Relaxed surfaces of Ba5Sc6O14 (Cmc21)

Miller indices refer to the conventional cell with roughly a = 13.1 Å, b = 12.3 Å, c = 11.8 Å. A slab's termination, or an adsorbate's site, needn't be the most stable one. Unless it was free, the lattice is the bulk crystal's, which may come from another functional.

A (110) slab (10 Ba, 28 O and 12 Sc atoms), relaxed in r2SCAN with the first 22 atoms held:
50
Lattice="8.8854 0 0 0 11.6644 0 0 0 24.9006" pbc="T T F"
O 6.725 7.335 10.717
O 1.781 7.706 10.726
Sc 6.669 9.266 10.658
Ba 4.309 6.358 10.797
Sc 2.574 3.099 11.177
O 7.25 2.034 11.274
O 3.988 1.929 11.923
Ba 8.193 5.844 12.274
O 5.943 10.139 12.29
Sc 5.779 2.725 12.375
O 2.173 10.497 12.363
O 5.658 4.665 12.537
Sc 2.052 8.557 12.525
Ba 8.524 0.012 12.626
O 1.888 4.306 12.611
O 3.843 7.761 12.978
O 0.581 7.866 13.627
Sc 5.257 8.931 13.724
Ba 3.522 0.526 14.104
O 1.106 1.502 14.184
O 6.05 1.874 14.175
Sc 1.162 3.434 14.243
Sc 4.056 8.909 8.05
O 4.202 7.013 8.092
O 0.124 7.458 8.147
Ba 1.863 5.559 8.28
Ba 6.962 6.241 8.429
O 2.411 9.775 8.513
O 8.491 4.276 9.225
O 5.29 9.734 9.241
Sc 0.846 8.819 9.369
O 3.249 4.254 9.795
Sc 8.471 2.467 9.861
O 1.275 1.751 10.417
O 8.46 9.996 10.352
Ba 3.414 11.408 10.429
O 8.256 4.163 14.548
Ba 4.417 5.576 14.471
O 6.556 7.584 14.484
Sc 8.245 8.299 15.04
O 4.582 10.086 15.106
Sc 6.985 2.987 15.532
O 2.541 3.901 15.66
O 8.226 10.109 15.676
O 5.42 3.942 16.387
Ba 0.869 0.408 16.471
Ba 5.968 11.392 16.62
O 3.63 1.181 16.809
O 7.707 1.626 16.753
Sc 3.775 3.077 16.851

A (110) slab with OH added as an adsorbate (10 Ba, 1 H, 29 O and 12 Sc atoms, net moment 1 μB), relaxed in r2SCAN with the first 30 atoms held:
52
Lattice="8.8854 0 0 0 11.6644 0 0 0 24.9006" pbc="T T F"
O 4.202 7.013 6.842
Sc 4.056 8.909 6.8
O 0.124 7.458 6.897
Ba 1.863 5.559 7.03
Ba 6.962 6.241 7.179
O 2.411 9.775 7.263
O 8.491 4.276 7.975
O 5.29 9.734 7.991
Sc 0.846 8.819 8.119
O 3.249 4.254 8.545
Sc 8.471 2.467 8.611
O 8.46 9.996 9.102
O 1.275 1.751 9.167
Ba 3.414 11.408 9.179
Sc 6.669 9.266 9.408
Ba 4.309 6.358 9.547
O 6.725 7.335 9.467
O 1.781 7.706 9.476
Sc 2.574 3.099 9.927
O 7.25 2.034 10.024
O 3.988 1.929 10.673
Ba 8.193 5.844 11.024
O 5.943 10.139 11.04
Sc 5.779 2.725 11.125
O 2.173 10.497 11.113
O 5.658 4.665 11.287
Sc 2.052 8.557 11.275
Ba 8.524 0.012 11.376
O 1.888 4.306 11.361
O 3.843 7.761 11.728
O 0.543 7.896 12.358
Sc 5.294 8.938 12.447
Ba 3.493 0.542 12.734
O 6.029 1.832 12.93
O 1.151 1.522 13.077
Sc 1.254 3.503 13.067
O 8.286 4.12 13.325
Ba 4.588 5.648 13.329
O 6.535 7.656 13.292
O 7.946 10.45 13.655
Sc 8.272 8.541 13.782
O 4.419 10.009 13.91
Sc 7.045 2.918 14.254
O 2.662 4.014 14.417
O 5.514 3.83 15.149
Ba 5.986 11.444 15.072
Ba 0.901 11.649 15.147
O 3.63 1.137 15.403
O 7.719 1.453 15.509
Sc 3.816 3.02 15.56
O 0.302 8.937 15.616
H 0.764 8.286 16.149

A (110) slab (10 Ba, 28 O and 12 Sc atoms), relaxed in r2SCAN with the first 30 atoms held:
50
Lattice="8.8854 0 0 0 11.6644 0 0 0 24.9006" pbc="T T F"
O 4.202 7.013 6.842
Sc 4.056 8.909 6.8
O 0.124 7.458 6.897
Ba 1.863 5.559 7.03
Ba 6.962 6.241 7.179
O 2.411 9.775 7.263
O 8.491 4.276 7.975
O 5.29 9.734 7.991
Sc 0.846 8.819 8.119
O 3.249 4.254 8.545
Sc 8.471 2.467 8.611
O 8.46 9.996 9.102
O 1.275 1.751 9.167
Ba 3.414 11.408 9.179
Sc 6.669 9.266 9.408
Ba 4.309 6.358 9.547
O 6.725 7.335 9.467
O 1.781 7.706 9.476
Sc 2.574 3.099 9.927
O 7.25 2.034 10.024
O 3.988 1.929 10.673
Ba 8.193 5.844 11.024
O 5.943 10.139 11.04
Sc 5.779 2.725 11.125
O 2.173 10.497 11.113
O 5.658 4.665 11.287
Sc 2.052 8.557 11.275
Ba 8.524 0.012 11.376
O 1.888 4.306 11.361
O 3.843 7.761 11.728
O 0.54 7.9 12.402
Sc 5.236 8.982 12.481
Ba 3.578 0.506 12.795
O 6.038 1.855 12.91
O 1.129 1.519 13.03
Sc 1.238 3.503 13.056
O 8.304 4.184 13.319
Ba 4.519 5.63 13.269
O 6.515 7.618 13.254
Sc 8.215 8.311 13.821
O 4.571 10.109 13.878
Sc 7.033 2.958 14.26
O 2.613 4.007 14.448
O 8.207 10.117 14.449
O 5.496 3.934 15.131
Ba 0.905 0.395 15.239
Ba 5.973 11.399 15.413
O 3.658 1.201 15.539
O 7.714 1.607 15.501
Sc 3.84 3.091 15.589

A (110) slab (10 Ba, 28 O and 12 Sc atoms), relaxed in HSE06+D4 with the first 30 atoms held:
50
Lattice="8.8854 0 0 0 11.6644 0 0 0 24.9006" pbc="T T F"
O 4.202 7.013 6.842
Sc 4.056 8.909 6.8
O 0.124 7.458 6.897
Ba 1.863 5.559 7.03
Ba 6.962 6.241 7.179
O 2.411 9.775 7.263
O 8.491 4.276 7.975
O 5.29 9.734 7.991
Sc 0.846 8.819 8.119
O 3.249 4.254 8.545
Sc 8.471 2.467 8.611
O 8.46 9.996 9.102
O 1.275 1.751 9.167
Ba 3.414 11.408 9.179
Sc 6.669 9.266 9.408
Ba 4.309 6.358 9.547
O 6.725 7.335 9.467
O 1.781 7.706 9.476
Sc 2.574 3.099 9.927
O 7.25 2.034 10.024
O 3.988 1.929 10.673
Ba 8.193 5.844 11.024
O 5.943 10.139 11.04
Sc 5.779 2.725 11.125
O 2.173 10.497 11.113
O 5.658 4.665 11.287
Sc 2.052 8.557 11.275
Ba 8.524 0.012 11.376
O 1.888 4.306 11.361
O 3.843 7.761 11.728
O 0.54 7.905 12.388
Sc 5.224 8.993 12.468
Ba 3.56 0.507 12.77
O 6.027 1.87 12.901
O 1.13 1.525 13.005
Sc 1.234 3.507 13.036
Ba 4.523 5.642 13.243
O 6.509 7.651 13.248
O 8.303 4.178 13.287
Sc 8.208 8.346 13.782
O 4.572 10.137 13.846
Sc 7.029 2.975 14.23
O 2.609 4.02 14.414
O 8.215 10.138 14.421
O 5.495 3.949 15.089
Ba 0.886 0.418 15.2
Ba 5.968 11.425 15.355
O 3.651 1.217 15.498
O 7.707 1.622 15.462
Sc 3.842 3.096 15.524

A (110) slab with OH added as an adsorbate (10 Ba, 1 H, 29 O and 12 Sc atoms, net moment 1 μB), relaxed in HSE06+D4 with the first 30 atoms held:
52
Lattice="8.8854 0 0 0 11.6644 0 0 0 24.9006" pbc="T T F"
O 4.202 7.013 6.842
Sc 4.056 8.909 6.8
O 0.124 7.458 6.897
Ba 1.863 5.559 7.03
Ba 6.962 6.241 7.179
O 2.411 9.775 7.263
O 8.491 4.276 7.975
O 5.29 9.734 7.991
Sc 0.846 8.819 8.119
O 3.249 4.254 8.545
Sc 8.471 2.467 8.611
O 8.46 9.996 9.102
O 1.275 1.751 9.167
Ba 3.414 11.408 9.179
Sc 6.669 9.266 9.408
Ba 4.309 6.358 9.547
O 6.725 7.335 9.467
O 1.781 7.706 9.476
Sc 2.574 3.099 9.927
O 7.25 2.034 10.024
O 3.988 1.929 10.673
Ba 8.193 5.844 11.024
O 5.943 10.139 11.04
Sc 5.779 2.725 11.125
O 2.173 10.497 11.113
O 5.658 4.665 11.287
Sc 2.052 8.557 11.275
Ba 8.524 0.012 11.376
O 1.888 4.306 11.361
O 3.843 7.761 11.728
O 0.544 7.911 12.343
Sc 5.308 8.91 12.399
Ba 3.463 0.558 12.713
O 6.003 1.852 12.921
O 1.171 1.519 13.034
Sc 1.252 3.501 13.045
O 8.296 4.115 13.278
Ba 4.576 5.639 13.302
O 6.539 7.67 13.251
O 7.911 10.455 13.619
Sc 8.267 8.555 13.75
O 4.349 9.936 13.921
Sc 7.042 2.95 14.237
O 2.663 4.017 14.382
Ba 5.985 11.508 15.006
Ba 0.799 0.059 15.12
O 5.511 3.888 15.106
O 3.687 1.162 15.347
O 7.676 1.49 15.438
Sc 3.841 3.038 15.5
O 0.278 8.939 15.572
H 0.749 8.305 16.112
